Relaxed structures from a DFT study of a vacancy of O next to a vacancy of O in La2O3 (P-3m1); on the O site with 4 La at a mean 2.39 Å and the O site with 4 La at a mean 2.39 Å

They can include metastable forms, forms that only their symmetry keeps from distorting, and reference structures, such as a clean host or a free molecule. Many lattices were held, and may come from another functional. Learned potentials proposed many of the starting structures, and made any amorphous part.

A supercell with the defect (48 La and 70 O atoms, charge -3, net moment 3 μB), relaxed in HSE06:
118
Lattice="0 13.6321 0 11.8057 -6.816 0 0 -6.816 -12.254" pbc="T T T"
O 11.717 -13.526 -12.204
O 9.854 -10.197 -12.237
O 4.003 -6.773 -12.213
O 7.867 -6.842 -12.236
O 1.964 -3.36 -12.205
O 5.874 -3.397 -12.224
O 9.786 -3.444 -12.24
O 0.008 -0.042 -12.203
O 3.958 -0.008 -12.239
O 7.846 0.026 -12.201
O 2.006 3.27 -12.203
O 5.94 3.385 -12.203
La 5.905 -7.953 -10.751
La 9.837 -1.108 -10.761
La 0.019 2.267 -10.761
La 1.965 5.688 -10.83
La 11.803 -11.358 -10.731
La 9.855 -7.959 -10.718
La 3.944 -4.549 -10.75
La 7.882 -4.544 -10.75
La 1.952 -1.155 -10.703
La 5.899 -1.138 -10.731
La 3.918 2.27 -10.743
La 7.849 2.27 -10.727
O 7.88 -9.086 -10.066
O 1.966 -5.683 -10.104
O 5.925 -5.679 -10.081
O 9.847 -5.69 -10.084
O 3.933 -2.272 -10.056
O 7.869 -2.267 -10.092
O 5.889 1.127 -10.062
O 9.823 1.153 -10.056
O 3.923 4.548 -10.114
O 0.005 4.557 -10.129
O 11.804 -9.09 -10.042
O 1.964 1.11 -10.046
O 5.893 -7.955 -8.319
O 9.85 -7.957 -8.271
O 3.951 -4.562 -8.327
O 0.001 -4.541 -8.278
O 7.884 -4.535 -8.322
O 1.962 -1.149 -8.253
O 5.905 -1.141 -8.292
O 9.841 -1.136 -8.328
O 0.003 2.297 -8.337
O 3.926 2.281 -8.298
O 7.848 2.27 -8.302
O 1.969 5.682 -8.341
La 5.925 -5.68 -7.657
La 7.875 -2.271 -7.653
La 0.015 4.563 -7.68
La 3.918 4.55 -7.666
La 1.971 7.95 -7.652
La 9.854 -5.679 -7.64
La 0.001 -2.279 -7.553
La 3.936 -2.3 -7.623
La 1.948 1.14 -7.623
La 5.891 1.136 -7.634
La 9.83 1.14 -7.633
La 7.867 4.544 -7.632
O 7.83 -6.793 -6.184
O 11.765 -6.679 -6.181
O 2.06 -3.517 -6.176
O 5.929 -3.433 -6.179
O 7.899 -0.012 -6.16
O 1.96 3.45 -6.18
O 9.768 3.368 -6.17
O 0.003 6.768 -6.178
O 9.816 -3.401 -6.146
O 3.989 0.033 -6.142
O 5.907 3.433 -6.149
O 3.921 6.787 -6.147
La 3.889 -4.556 -4.609
La 11.776 -4.573 -4.609
La 7.843 -4.537 -4.615
La 9.839 -1.154 -4.622
La 2.019 -1.105 -4.56
La 5.887 -1.101 -4.59
La 3.96 2.243 -4.591
La 7.938 2.312 -4.596
La 1.958 5.652 -4.62
La 5.884 5.682 -4.62
La 9.854 -7.953 -4.549
La 0.008 9.098 -4.549
O 9.787 -5.66 -3.964
O 4.009 -2.333 -4
O 7.868 -2.271 -3.965
O 11.8 -2.269 -3.963
O 9.849 1.081 -3.972
O 1.954 1.232 -4.001
O 5.96 1.166 -3.976
O 3.934 4.541 -3.961
O 7.83 4.581 -3.969
O 1.96 7.896 -3.961
O 5.902 7.943 -3.966
O 7.871 -4.535 -2.163
O 5.943 -1.173 -2.16
O 9.84 -1.133 -2.168
O 7.814 2.242 -2.154
O 0.008 2.326 -2.169
O 3.925 2.326 -2.158
O 1.973 5.675 -2.167
O 5.906 5.679 -2.163
O 3.986 9.066 -2.166
O 9.766 5.74 -2.127
O 0.014 8.99 -2.13
La 3.922 -2.273 -1.58
La 1.961 1.125 -1.581
La 11.756 4.511 -1.569
La 9.885 -5.669 -1.522
La 7.89 -2.274 -1.509
La 5.836 1.096 -1.534
La 9.813 1.165 -1.539
La 7.887 4.508 -1.54
La 0.009 4.571 -1.51
La 3.935 4.562 -1.507
La 5.929 7.945 -1.514
La 1.997 7.98 -1.521

A supercell with the defect (48 La and 70 O atoms, charge -3, net moment 1 μB), relaxed in HSE06:
118
Lattice="0 13.6321 0 11.8057 -6.816 0 0 -6.816 -12.254" pbc="T T T"
O 11.75 -13.544 -12.232
O 9.859 -10.174 -12.213
O 4.016 -6.789 -12.212
O 7.868 -6.837 -12.243
O 11.801 -6.817 -12.223
O 9.715 -3.503 -12.201
O 5.867 -3.412 -12.246
O 1.969 -3.296 -12.185
O 3.942 -0.009 -12.229
O 7.825 -0.004 -12.189
O 2.034 3.279 -12.223
O 5.933 3.395 -12.223
La 3.942 -4.543 -10.753
La 9.825 -1.123 -10.76
La 1.974 5.695 -10.816
La 5.898 -7.951 -10.748
La 9.847 -7.966 -10.709
La -0.001 -4.527 -10.747
La 7.891 -4.549 -10.731
La 1.965 -1.152 -10.702
La 5.902 -1.129 -10.731
La 0.002 2.262 -10.749
La 3.916 2.271 -10.745
La 7.864 2.27 -10.741
O 7.877 -9.086 -10.065
O 1.97 -5.672 -10.115
O 5.912 -5.681 -10.075
O 9.847 -5.7 -10.052
O 7.865 -2.271 -10.08
O 5.893 1.134 -10.075
O 9.833 1.144 -10.082
O 0.001 4.546 -10.138
O 3.922 4.55 -10.105
O 0 -2.261 -10.035
O 3.938 -2.266 -10.043
O 1.961 1.122 -10.036
O 5.892 -7.961 -8.319
O 9.84 -7.962 -8.26
O 0.002 -4.544 -8.307
O 3.941 -4.547 -8.324
O 7.876 -4.536 -8.31
O 5.914 -1.139 -8.303
O 9.842 -1.136 -8.337
O 0.001 2.291 -8.316
O 3.931 2.288 -8.311
O 7.866 2.271 -8.319
O 1.96 5.687 -8.349
O 1.97 -1.142 -8.229
La 5.913 -5.688 -7.651
La 7.884 -2.275 -7.652
La 5.893 1.135 -7.651
La 0.012 4.555 -7.67
La 3.909 4.559 -7.669
La 1.973 7.955 -7.66
La 11.795 -9.105 -7.569
La 9.842 -5.68 -7.622
La 3.949 -2.284 -7.621
La 9.837 1.145 -7.646
La 1.964 1.153 -7.622
La 7.867 4.541 -7.628
O 7.786 -6.777 -6.19
O 11.758 -6.709 -6.151
O 2.022 -3.544 -6.152
O 5.909 -3.403 -6.159
O 9.797 -3.392 -6.158
O 4.075 0.079 -6.17
O 9.786 3.335 -6.179
O 1.99 3.462 -6.203
O 0.001 6.772 -6.168
O 3.919 6.798 -6.16
O 7.905 -0.002 -6.142
O 5.936 3.422 -6.13
La 11.798 -4.638 -4.573
La 3.88 -4.532 -4.596
La 7.836 -4.533 -4.607
La 9.851 -1.152 -4.615
La 1.928 -1.138 -4.617
La 5.9 -1.109 -4.608
La 3.99 2.267 -4.613
La 7.919 2.291 -4.608
La 1.962 5.646 -4.618
La 5.916 5.685 -4.61
La 0.031 9.084 -4.559
La 9.916 -7.942 -4.511
O 2.045 1.201 -4.056
O 9.752 -5.66 -3.971
O 3.976 -2.265 -3.991
O 7.871 -2.266 -3.954
O 11.804 -2.284 -3.971
O 9.857 1.113 -3.962
O 3.945 4.549 -3.962
O 7.871 4.557 -3.96
O 1.966 7.892 -3.953
O 5.893 7.948 -3.96
O 5.943 1.141 -3.947
O 5.912 -1.155 -2.167
O 9.835 -1.136 -2.176
O 7.845 2.243 -2.176
O 3.921 2.279 -2.167
O 0.024 2.353 -2.152
O 1.973 5.681 -2.177
O 5.895 5.678 -2.168
O 3.985 9.06 -2.171
O 7.879 -4.546 -2.149
O 11.778 2.229 -2.142
O 9.743 5.65 -2.077
La 9.927 -5.73 -1.553
La 3.925 -2.303 -1.572
La 1.918 1.068 -1.615
La 7.884 -2.282 -1.514
La 5.865 1.112 -1.517
La 9.823 1.15 -1.519
La 3.917 4.543 -1.517
La 7.85 4.497 -1.515
La 0.01 4.579 -1.515
La 5.93 7.94 -1.514
La 1.97 7.999 -1.529
La 0.038 11.39 -1.515
